Relaxed surfaces of Tl2ZnSiTe4 (I-42m)

Miller indices refer to the conventional cell with roughly a = 8.6 Å, c = 6.8 Å. A slab's termination, or an adsorbate's site, needn't be the most stable one. Unless it was free, the lattice is the bulk crystal's, which may come from another functional.

A (110) slab (3 Si, 12 Te, 6 Tl and 3 Zn atoms), relaxed in r2SCAN:
24
Lattice="6.8258 0 0 3.4129 6.0619 0 0 0 32.5858" pbc="T T F"
Tl 6.683 3.077 7.64
Te 8.69 6.024 8.224
Zn 3.454 0.02 10.177
Te 1.588 1.966 10.172
Si 3.411 6.042 10.212
Te 5.044 4.096 10.3
Te 5.233 0.008 12.192
Tl 6.841 3.029 13.246
Tl 3.407 3.047 13.289
Te 5.237 6.048 14.313
Te 5.009 1.969 16.293
Te 8.429 4.077 16.293
Zn 3.421 6.056 16.293
Si 6.829 6.051 16.293
Te 5.237 6.048 18.273
Tl 3.407 3.047 19.296
Tl 6.841 3.029 19.34
Te 5.233 0.008 20.393
Te 5.044 4.096 22.286
Zn 3.454 0.02 22.408
Te 1.588 1.966 22.414
Si 3.411 6.042 22.374
Te 8.69 6.024 24.362
Tl 6.683 3.077 24.946

A (110) slab (3 Si, 12 Te, 6 Tl and 3 Zn atoms), relaxed in r2SCAN with the first 11 atoms held:
24
Lattice="6.8258 0 0 3.4129 6.0619 0 0 0 31.5327" pbc="T T F"
Te 5.231 0 12.209
Tl 3.413 3.031 13.262
Tl 6.826 3.031 13.262
Te 1.818 0 14.315
Zn 0 0 16.293
Si 3.413 0 16.293
Te 5.008 1.978 16.293
Te 8.421 4.084 16.293
Te 1.818 0 18.271
Tl 3.413 3.031 19.324
Tl 6.826 3.031 19.324
Tl 8.381 2.979 7.185
Tl 4.968 3.083 7.185
Te 5.216 0 8.215
Zn 3.425 0 10.25
Si 6.808 0 10.22
Te 1.602 1.972 10.19
Te 5.015 4.09 10.19
Te 5.261 0 20.185
Si 0.049 0 22.157
Te 1.648 1.968 22.246
Te 5.06 4.094 22.246
Zn 3.478 0 22.282
Te 5.331 0 24.12

A (100) slab (3 Si, 12 Te, 6 Tl and 3 Zn atoms), relaxed in r2SCAN:
24
Lattice="6.8258 0 0 0 8.5729 0 0 0 25.77" pbc="T T F"
Te 1.575 1.402 7.225
Te 5.251 7.17 7.225
Zn 3.413 0 8.535
Si 0 0 8.594
Tl 0 4.286 8.751
Tl 3.413 4.286 8.781
Te 5.228 1.4 10.021
Te 1.598 7.173 10.021
Te 1.818 2.891 11.477
Te 5.008 5.682 11.477
Tl 0 0 12.885
Tl 3.413 0 12.885
Zn 0 4.286 12.885
Si 3.413 4.286 12.885
Te 5.008 2.891 14.293
Te 1.818 5.682 14.293
Te 1.598 1.4 15.749
Te 5.228 7.173 15.749
Tl 0 4.286 17.019
Tl 3.413 4.286 16.989
Si 0 0 17.176
Zn 3.413 0 17.235
Te 5.251 1.402 18.545
Te 1.575 7.17 18.545

A (310) slab (4 Si, 16 Te, 8 Tl and 4 Zn atoms), relaxed in r2SCAN with the first 10 atoms held:
32
Lattice="6.8258 0 0 3.4129 13.5549 0 0 0 26.071" pbc="T T F"
Zn 3.413 8.133 11.68
Si 6.826 8.133 11.68
Te 1.818 1.826 12.622
Te 8.421 6.364 12.565
Tl 3.413 12.199 13.036
Tl 6.826 12.199 13.036
Te 5.231 9.017 13.449
Te 5.008 4.48 13.506
Si 3.413 2.711 14.391
Zn 6.826 2.711 14.391
Te 8.658 12.725 7.005
Tl 7.002 10.044 7.805
Te 1.525 1.835 7.909
Tl 3.593 9.525 8.078
Zn 3.405 0.174 8.696
Si 6.798 0.072 8.788
Te 4.997 11.877 9.735
Te 5.257 7.261 9.875
Tl 6.906 3.784 10.54
Te 5.179 0.857 10.58
Tl 3.477 4.019 10.623
Te 8.409 9.916 10.746
Te 8.662 9.933 15.093
Te 5.016 0.948 15.206
Tl 3.226 6.696 15.589
Tl 6.693 7.344 15.909
Te 4.986 12.606 15.99
Te 1.823 3.601 16.107
Si 3.383 10.856 16.926
Zn 6.797 10.931 17.044
Te 4.965 9.125 17.894
Te 8.662 11.683 18.661

A (321) slab (5 Si, 20 Te, 10 Tl and 5 Zn atoms), relaxed in r2SCAN with the first 16 atoms held:
40
Lattice="6.9567 0 0 -1.4152 16.058 0 0 0 24.7991" pbc="T T F"
Te 0.941 2.186 10.447
Zn 5.282 2.754 10.679
Tl 4.575 10.783 10.679
Te -0.633 14.024 10.863
Te 1.042 10.475 11.691
Si 3.608 5.508 11.802
Tl 2.9 13.537 11.802
Te 1.102 5.896 11.96
Te 4.549 7.693 12.693
Tl 2.641 0.233 12.924
Zn 1.934 8.262 12.924
Te 4.39 3.474 13.108
Te 4.65 15.983 13.936
Tl 0.967 2.987 14.047
Si 0.259 11.016 14.047
Te 4.71 11.404 14.205
Te -0.744 15.546 7.163
Te -0.661 10.976 7.516
Tl 2.735 1.98 7.569
Si 1.694 10.663 8.045
Te 2.835 12.809 8.209
Te 2.739 8.537 8.44
Zn 0.203 13.394 8.386
Tl 1.145 5.147 8.738
Te 4.396 4.986 9.44
Si 5.538 16.038 9.524
Tl -0.513 8.076 9.697
Te 4.455 0.383 9.781
Te 1.184 13.205 14.923
Zn 5.523 13.809 15.233
Te 0.917 8.923 15.309
Tl 5.899 5.536 15.355
Te 2.495 5.394 16.229
Tl 4.007 8.281 16.168
Si 5.221 0.432 16.285
Te 2.726 0.782 16.401
Zn 3.668 3.213 16.668
Te 6.191 2.607 17.142
Tl 3.012 11.796 17.165
Te 4.673 14.523 17.623
